Relaxed crystal structures

CeCu2Si2 (I4/mmm), relaxed in PBE:
{"group": "I4/mmm", "cell": {"a": 4.084, "c": 9.835}, "sites": [["Ce", "2a", 0, 0, 0], ["Cu", "4d", 0, 0.5, 0.25], ["Si", "4e", 0, 0, 0.3795]]}

Ce3Sc4CuZn2 (P4/mmm), relaxed in PBE:
{"group": "P4/mmm", "cell": {"a": 3.314, "c": 19.594}, "sites": [["Cu", "1a", 0, 0, 0], ["Sc", "2h", 0.5, 0.5, 0.0814], ["Zn", "2g", 0, 0, 0.1699], ["Sc", "2h", 0.5, 0.5, 0.2556], ["Ce", "2g", 0, 0, 0.3781], ["Ce", "1d", 0.5, 0.5, 0.5]]}

Ce3Sc2Zr2Cu3 (P4/mmm), relaxed in PBE:
{"group": "P4/mmm", "cell": {"a": 3.27, "c": 19.351}, "sites": [["Cu", "1a", 0, 0, 0], ["Sc", "2h", 0.5, 0.5, 0.0837], ["Cu", "2g", 0, 0, 0.1678], ["Zr", "2h", 0.5, 0.5, 0.2538], ["Ce", "2g", 0, 0, 0.3755], ["Ce", "1d", 0.5, 0.5, 0.5]]}
